Relaxed crystal structures

GeSeS (C2/c), relaxed in r2SCAN+D4:
{"group": "C2/c", "cell": {"a": 12.25, "b": 8.549, "c": 6.007, "beta": 89.74}, "sites": [["Ge", "8f", 0.3112, 0.3896, 0.8992], ["Se", "8f", 0.3779, 0.1477, 1.0355], ["S", "8f", 0.3714, 0.3891, 0.5489]]}

AsSeS (C2), relaxed in r2SCAN+D4:
{"group": "C2", "cell": {"a": 14.77, "b": 4.145, "c": 5.621, "beta": 116.63}, "sites": [["As", "4c", 0.3297, 0, 0.9254], ["S", "4c", 0.3036, 0.1363, 0.2783], ["Se", "4c", 0.4735, 0.6415, 0.1684]]}

GeSeS (P42/nmc), relaxed in r2SCAN+D4:
{"group": "P4_2/nmc", "origin": 1, "cell": {"a": 7.363, "c": 11.087}, "sites": [["Ge", "8g", 0, 0.2442, 0.1097], ["S", "8f", 0.2541, 0.2541, 0], ["Se", "4c", 0, 0, 0.249], ["Se", "4d", 0, 0.5, 0.2386]]}

GeS2 (P42/nmc), relaxed in r2SCAN+D4:
{"group": "P4_2/nmc", "origin": 1, "cell": {"a": 7.075, "c": 11.089}, "sites": [["Ge", "8g", 0, 0.2473, 0.1097], ["S", "8f", 0.262, 0.262, 0], ["S", "4c", 0, 0, 0.2363], ["S", "4d", 0, 0.5, 0.2309]]}

GeSeS (C2/c), relaxed in r2SCAN+D4:
{"group": "C2/c", "cell": {"a": 24.706, "b": 8.496, "c": 6.007, "beta": 84.89}, "sites": [["Ge", "8f", 0.1561, 0.3891, 0.8422], ["Ge", "8f", 0.0938, 0.1106, 0.0678], ["Se", "8f", 0.1881, 0.1441, 0.9677], ["Se", "8f", 0.0617, 0.3541, 0.9385], ["S", "8f", 0.1876, 0.3909, 0.4832], ["S", "8f", 0.0638, 0.1121, 0.4281]]}
